Relaxed structures from a DFT study of SiBr3CH3 adsorbed on Si-terminated NbSi2(10-12)

They can include metastable forms and reference structures, such as a clean host or a free molecule. Learned potentials proposed many of the starting structures, and made any amorphous part.

A slab (Br3CH3Nb27Si61), relaxed in rev-vdW-DF2 with the first 45 atoms held:
95
Lattice="14.3393 0 0 -4.658 10.7008 0 0 0 27.5" pbc="T T F"
Si 10.837 1.617 6
Si 6.56 2.243 6.037
Si -0.275 5.184 6
Si 9.787 5.81 6.037
Si 2.952 8.751 6
Si -1.325 9.377 6.037
Si 13.782 0.504 6.487
Si 2.67 4.071 6.487
Si 5.897 7.638 6.487
Nb 8.364 0.541 6.881
Si 4.105 1.081 6.863
Nb 11.592 4.108 6.881
Si 7.332 4.648 6.863
Nb 0.479 7.674 6.881
Si 10.559 8.215 6.863
Nb 0.284 2.986 7.313
Nb 3.511 6.553 7.313
Nb 6.738 10.12 7.313
Nb 1.702 0.082 7.744
Nb 4.929 3.648 7.744
Nb 8.156 7.215 7.744
Si 9.119 3.031 7.763
Si -1.993 6.598 7.763
Si 1.234 10.165 7.763
Si 12.238 1.901 8.138
Si 1.126 5.468 8.138
Si 4.353 9.035 8.138
Si 6.803 2.023 8.588
Si 2.526 2.649 8.626
Si 10.03 5.59 8.588
Si 5.753 6.216 8.626
Si -1.082 9.157 8.588
Si 8.981 9.783 8.626
Si 9.748 0.911 9.076
Si -1.364 4.478 9.076
Si 1.863 8.045 9.076
Nb 4.331 0.947 9.47
Si 0.071 1.487 9.451
Nb 7.558 4.514 9.47
Si 3.298 5.054 9.451
Nb 10.785 8.081 9.47
Si 6.525 8.621 9.451
Nb 10.589 3.393 9.901
Nb -0.523 6.96 9.901
Nb 2.704 10.526 9.901
Nb 12.007 0.497 10.312
Si 5.083 3.424 10.318
Nb 0.893 4.063 10.312
Si 8.313 6.994 10.32
Nb 4.122 7.628 10.309
Si -2.798 10.565 10.319
Si 8.219 2.304 10.709
Si 11.451 5.868 10.742
Si 0.337 9.439 10.708
Si 12.833 3.08 11.172
Si 1.724 6.633 11.171
Si 4.953 10.199 11.18
Si 2.73 2.434 11.253
Si 5.956 6.003 11.252
Si 9.183 9.569 11.252
Si 5.705 1.328 11.713
Si 8.951 4.902 11.708
Si -2.168 8.473 11.687
Nb 0.314 1.384 12.032
Nb 3.541 4.953 12.036
Nb 6.768 8.517 12.037
Si 10.476 1.888 12.217
Si -0.647 5.472 12.235
Si 2.578 9.033 12.211
Nb 3.358 0.209 12.407
Nb 6.581 3.776 12.395
Nb 9.812 7.35 12.41
Si 12.278 0.204 12.95
Nb 7.964 0.872 12.861
Si 1.172 3.805 12.941
Nb 11.205 4.452 12.931
Si 4.391 7.36 12.943
Nb 0.084 8.028 12.865
Si 4.195 2.636 13.213
Si 7.438 6.203 13.204
Si -3.68 9.775 13.207
Si 12.838 2.571 13.538
Si 8.877 3.256 13.536
Si 1.735 6.207 13.566
Si -2.193 6.925 13.59
Si 4.922 9.728 13.578
Si 1.032 10.43 13.607
H -0.07 4.711 15.568
Br 10.783 4.714 16.017
C -0.238 4.927 16.635
H -0.369 6.011 16.761
Br 12.801 1.831 16.928
Si -1.75 4.033 17.21
H 0.636 4.592 17.212
Br 12.134 4.447 19.34

A slab (Br3CH3Nb27Si61), relaxed in rev-vdW-DF2 with the first 45 atoms held:
95
Lattice="14.3393 0 0 -4.658 10.7008 0 0 0 27.5" pbc="T T F"
Si 10.837 1.617 6
Si 6.56 2.243 6.037
Si -0.275 5.184 6
Si 9.787 5.81 6.037
Si 2.952 8.751 6
Si -1.325 9.377 6.037
Si 13.782 0.504 6.487
Si 2.67 4.071 6.487
Si 5.897 7.638 6.487
Nb 8.364 0.541 6.881
Si 4.105 1.081 6.863
Nb 11.592 4.108 6.881
Si 7.332 4.648 6.863
Nb 0.479 7.674 6.881
Si 10.559 8.215 6.863
Nb 0.284 2.986 7.313
Nb 3.511 6.553 7.313
Nb 6.738 10.12 7.313
Nb 1.702 0.082 7.744
Nb 4.929 3.648 7.744
Nb 8.156 7.215 7.744
Si 9.119 3.031 7.763
Si -1.993 6.598 7.763
Si 1.234 10.165 7.763
Si 12.238 1.901 8.138
Si 1.126 5.468 8.138
Si 4.353 9.035 8.138
Si 6.803 2.023 8.588
Si 2.526 2.649 8.626
Si 10.03 5.59 8.588
Si 5.753 6.216 8.626
Si -1.082 9.157 8.588
Si 8.981 9.783 8.626
Si 9.748 0.911 9.076
Si -1.364 4.478 9.076
Si 1.863 8.045 9.076
Nb 4.331 0.947 9.47
Si 0.071 1.487 9.451
Nb 7.558 4.514 9.47
Si 3.298 5.054 9.451
Nb 10.785 8.081 9.47
Si 6.525 8.621 9.451
Nb 10.589 3.393 9.901
Nb -0.523 6.96 9.901
Nb 2.704 10.526 9.901
Nb 12.007 0.497 10.312
Si 5.083 3.424 10.318
Nb 0.893 4.063 10.312
Si 8.313 6.994 10.32
Nb 4.122 7.628 10.309
Si -2.798 10.565 10.319
Si 8.219 2.304 10.709
Si 11.451 5.868 10.742
Si 0.337 9.439 10.708
Si 12.833 3.08 11.172
Si 1.724 6.633 11.172
Si 4.953 10.199 11.18
Si 2.73 2.434 11.253
Si 5.956 6.003 11.252
Si 9.183 9.569 11.252
Si 5.705 1.328 11.713
Si 8.951 4.901 11.708
Si -2.168 8.473 11.687
Nb 0.314 1.384 12.032
Nb 3.541 4.953 12.036
Nb 6.768 8.517 12.037
Si 10.476 1.888 12.217
Si -0.647 5.472 12.235
Si 2.578 9.033 12.211
Nb 3.358 0.209 12.407
Nb 6.581 3.775 12.395
Nb 9.812 7.35 12.41
Si 12.277 0.203 12.949
Nb 7.964 0.873 12.861
Si 1.171 3.806 12.941
Nb 11.205 4.452 12.931
Si 4.391 7.36 12.943
Nb 0.084 8.028 12.865
Si 4.195 2.636 13.213
Si 7.438 6.203 13.204
Si -3.68 9.775 13.208
Si 12.837 2.57 13.538
Si 8.877 3.256 13.537
Si 1.736 6.208 13.566
Si -2.193 6.925 13.59
Si 4.922 9.728 13.578
Si 1.032 10.43 13.607
H -0.057 4.681 15.573
Br 10.792 4.716 16.021
C -0.226 4.894 16.641
H -0.345 5.979 16.774
Br 12.783 1.81 16.921
Si 12.591 4.012 17.21
H 0.643 4.545 17.219
Br 12.14 4.421 19.342

A slab (Br3CH3Nb27Si61), relaxed in rev-vdW-DF2 with the first 45 atoms held:
95
Lattice="14.3393 0 0 -4.658 10.7008 0 0 0 27.5" pbc="T T F"
Si 10.837 1.617 6
Si 6.56 2.243 6.037
Si -0.275 5.184 6
Si 9.787 5.81 6.037
Si 2.952 8.751 6
Si -1.325 9.377 6.037
Si 13.782 0.504 6.487
Si 2.67 4.071 6.487
Si 5.897 7.638 6.487
Nb 8.364 0.541 6.881
Si 4.105 1.081 6.863
Nb 11.592 4.108 6.881
Si 7.332 4.648 6.863
Nb 0.479 7.674 6.881
Si 10.559 8.215 6.863
Nb 0.284 2.986 7.313
Nb 3.511 6.553 7.313
Nb 6.738 10.12 7.313
Nb 1.702 0.082 7.744
Nb 4.929 3.648 7.744
Nb 8.156 7.215 7.744
Si 9.119 3.031 7.763
Si -1.993 6.598 7.763
Si 1.234 10.165 7.763
Si 12.238 1.901 8.138
Si 1.126 5.468 8.138
Si 4.353 9.035 8.138
Si 6.803 2.023 8.588
Si 2.526 2.649 8.626
Si 10.03 5.59 8.588
Si 5.753 6.216 8.626
Si -1.082 9.157 8.588
Si 8.981 9.783 8.626
Si 9.748 0.911 9.076
Si -1.364 4.478 9.076
Si 1.863 8.045 9.076
Nb 4.331 0.947 9.47
Si 0.071 1.487 9.451
Nb 7.558 4.514 9.47
Si 3.298 5.054 9.451
Nb 10.785 8.081 9.47
Si 6.525 8.621 9.451
Nb 10.589 3.393 9.901
Nb -0.523 6.96 9.901
Nb 2.704 10.526 9.901
Nb 12.005 0.495 10.313
Si 5.089 3.427 10.324
Nb 0.893 4.061 10.309
Si 8.312 6.998 10.32
Nb 4.122 7.63 10.313
Si -2.804 10.557 10.32
Si 8.221 2.303 10.739
Si 11.449 5.872 10.708
Si 0.335 9.438 10.709
Si 2.722 2.429 11.239
Si 12.835 3.069 11.18
Si 5.956 5.997 11.247
Si 1.725 6.635 11.182
Si 4.945 10.217 11.19
Si 9.184 9.569 11.255
Si 5.719 1.332 11.717
Si 8.944 4.906 11.684
Si -2.178 8.461 11.71
Nb 0.311 1.385 12.036
Nb 3.537 4.948 12.034
Nb 6.768 8.519 12.028
Si 10.463 1.903 12.231
Si -0.649 5.465 12.211
Si 2.588 9.025 12.213
Nb 3.355 0.206 12.399
Nb 6.583 3.784 12.422
Nb 9.813 7.343 12.407
Si 12.274 0.229 12.948
Nb 7.972 0.885 12.926
Si 1.164 3.786 12.944
Nb 11.196 4.459 12.866
Nb 0.08 8.011 12.862
Si 4.393 7.326 12.954
Si 4.178 2.639 13.193
Si 7.436 6.219 13.195
Si -3.683 9.771 13.212
Si 12.816 2.609 13.576
Si 8.925 3.353 13.579
Si 1.683 6.152 13.577
Si -2.193 6.864 13.605
Si 4.928 9.675 13.559
Si 1.008 10.395 13.555
Br 8.191 1.025 16.096
H 4.629 0.863 16.181
Br 6.106 4.01 16.286
C 4.991 0.977 17.214
Si 6.507 2.039 17.236
H 0.56 10.685 17.629
H 4.205 1.453 17.819
Br 7.25 2.35 19.305

A slab (Br3CH3Nb27Si61), relaxed in rev-vdW-DF2 with the first 45 atoms held:
95
Lattice="14.3393 0 0 -4.658 10.7008 0 0 0 27.5" pbc="T T F"
Si 10.837 1.617 6
Si 6.56 2.243 6.037
Si -0.275 5.184 6
Si 9.787 5.81 6.037
Si 2.952 8.751 6
Si -1.325 9.377 6.037
Si 13.782 0.504 6.487
Si 2.67 4.071 6.487
Si 5.897 7.638 6.487
Nb 8.364 0.541 6.881
Si 4.105 1.081 6.863
Nb 11.592 4.108 6.881
Si 7.332 4.648 6.863
Nb 0.479 7.674 6.881
Si 10.559 8.215 6.863
Nb 0.284 2.986 7.313
Nb 3.511 6.553 7.313
Nb 6.738 10.12 7.313
Nb 1.702 0.082 7.744
Nb 4.929 3.648 7.744
Nb 8.156 7.215 7.744
Si 9.119 3.031 7.763
Si -1.993 6.598 7.763
Si 1.234 10.165 7.763
Si 12.238 1.901 8.138
Si 1.126 5.468 8.138
Si 4.353 9.035 8.138
Si 6.803 2.023 8.588
Si 2.526 2.649 8.626
Si 10.03 5.59 8.588
Si 5.753 6.216 8.626
Si -1.082 9.157 8.588
Si 8.981 9.783 8.626
Si 9.748 0.911 9.076
Si -1.364 4.478 9.076
Si 1.863 8.045 9.076
Nb 4.331 0.947 9.47
Si 0.071 1.487 9.451
Nb 7.558 4.514 9.47
Si 3.298 5.054 9.451
Nb 10.785 8.081 9.47
Si 6.525 8.621 9.451
Nb 10.589 3.393 9.901
Nb -0.523 6.96 9.901
Nb 2.704 10.526 9.901
Nb 12.007 0.497 10.313
Si 5.084 3.425 10.319
Nb 0.893 4.063 10.313
Si 8.312 6.993 10.321
Nb 4.121 7.628 10.31
Si -2.798 10.566 10.317
Si 8.22 2.304 10.709
Si 11.45 5.866 10.743
Si 0.337 9.439 10.707
Si 12.832 3.077 11.167
Si 1.724 6.635 11.181
Si 4.954 10.202 11.181
Si 2.732 2.436 11.254
Si 5.956 6.002 11.252
Si 9.183 9.569 11.251
Si 5.706 1.329 11.712
Si 8.955 4.899 11.712
Si -2.166 8.479 11.678
Nb 0.318 1.384 12.027
Nb 3.538 4.952 12.038
Nb 6.769 8.517 12.036
Si 10.47 1.889 12.21
Si -0.649 5.473 12.24
Si 2.578 9.034 12.211
Nb 3.358 0.211 12.406
Nb 6.584 3.775 12.399
Nb 9.812 7.352 12.412
Nb 7.965 0.876 12.86
Si 1.157 3.802 12.947
Nb 11.21 4.448 12.937
Si 4.39 7.35 12.946
Nb 0.085 8.028 12.865
Si 12.282 0.212 12.951
Si 4.198 2.638 13.213
Si 7.436 6.204 13.204
Si -3.68 9.777 13.205
Si 12.874 2.592 13.533
Si 8.885 3.266 13.554
Si 1.704 6.18 13.58
Si -2.194 6.945 13.577
Si 4.903 9.71 13.572
Si 1.033 10.431 13.607
H 10.723 1.44 15.57
Br 11.172 4.947 15.988
C 10.577 1.657 16.639
H 9.521 1.911 16.81
Br -0.527 2.581 16.834
H 10.833 0.76 17.224
Si 11.661 3.062 17.164
Br 11.358 3.575 19.301

A slab (Br3CH3Nb27Si61), relaxed in rev-vdW-DF2 with the first 45 atoms held:
95
Lattice="14.3393 0 0 -4.658 10.7008 0 0 0 27.5" pbc="T T F"
Si 10.837 1.617 6
Si 6.56 2.243 6.037
Si -0.275 5.184 6
Si 9.787 5.81 6.037
Si 2.952 8.751 6
Si -1.325 9.377 6.037
Si 13.782 0.504 6.487
Si 2.67 4.071 6.487
Si 5.897 7.638 6.487
Nb 8.364 0.541 6.881
Si 4.105 1.081 6.863
Nb 11.592 4.108 6.881
Si 7.332 4.648 6.863
Nb 0.479 7.674 6.881
Si 10.559 8.215 6.863
Nb 0.284 2.986 7.313
Nb 3.511 6.553 7.313
Nb 6.738 10.12 7.313
Nb 1.702 0.082 7.744
Nb 4.929 3.648 7.744
Nb 8.156 7.215 7.744
Si 9.119 3.031 7.763
Si -1.993 6.598 7.763
Si 1.234 10.165 7.763
Si 12.238 1.901 8.138
Si 1.126 5.468 8.138
Si 4.353 9.035 8.138
Si 6.803 2.023 8.588
Si 2.526 2.649 8.626
Si 10.03 5.59 8.588
Si 5.753 6.216 8.626
Si -1.082 9.157 8.588
Si 8.981 9.783 8.626
Si 9.748 0.911 9.076
Si -1.364 4.478 9.076
Si 1.863 8.045 9.076
Nb 4.331 0.947 9.47
Si 0.071 1.487 9.451
Nb 7.558 4.514 9.47
Si 3.298 5.054 9.451
Nb 10.785 8.081 9.47
Si 6.525 8.621 9.451
Nb 10.589 3.393 9.901
Nb -0.523 6.96 9.901
Nb 2.704 10.526 9.901
Nb 12.007 0.498 10.314
Si 5.083 3.425 10.32
Nb 0.893 4.063 10.313
Si 8.312 6.993 10.321
Nb 4.121 7.628 10.31
Si -2.798 10.567 10.317
Si 8.22 2.304 10.709
Si 11.45 5.867 10.744
Si 0.337 9.439 10.707
Si 12.832 3.078 11.167
Si 1.724 6.635 11.181
Si 4.954 10.202 11.181
Si 2.732 2.437 11.254
Si 5.956 6.002 11.252
Si 9.184 9.569 11.25
Si 5.706 1.329 11.712
Si 8.955 4.899 11.712
Si -2.165 8.479 11.678
Nb 0.318 1.384 12.027
Nb 3.539 4.952 12.038
Nb 6.769 8.517 12.036
Si 10.469 1.889 12.209
Si -0.649 5.473 12.241
Si 2.578 9.034 12.211
Nb 3.358 0.211 12.406
Nb 6.585 3.775 12.399
Nb 9.811 7.352 12.412
Nb 7.965 0.876 12.86
Si 1.157 3.801 12.948
Nb 11.21 4.447 12.937
Si 4.391 7.349 12.946
Nb 0.086 8.028 12.865
Si 12.282 0.21 12.952
Si 4.199 2.638 13.213
Si 7.437 6.204 13.204
Si -3.681 9.778 13.205
Si 12.871 2.588 13.532
Si 8.885 3.265 13.554
Si 1.705 6.18 13.579
Si -2.195 6.946 13.575
Si 4.902 9.709 13.572
Si 1.033 10.431 13.606
H 10.718 1.426 15.567
Br 11.182 4.946 15.986
C 10.564 1.655 16.633
H 9.509 1.922 16.792
Br -0.533 2.558 16.824
H 10.806 0.762 17.229
Si 11.659 3.052 17.157
Br 11.363 3.568 19.294
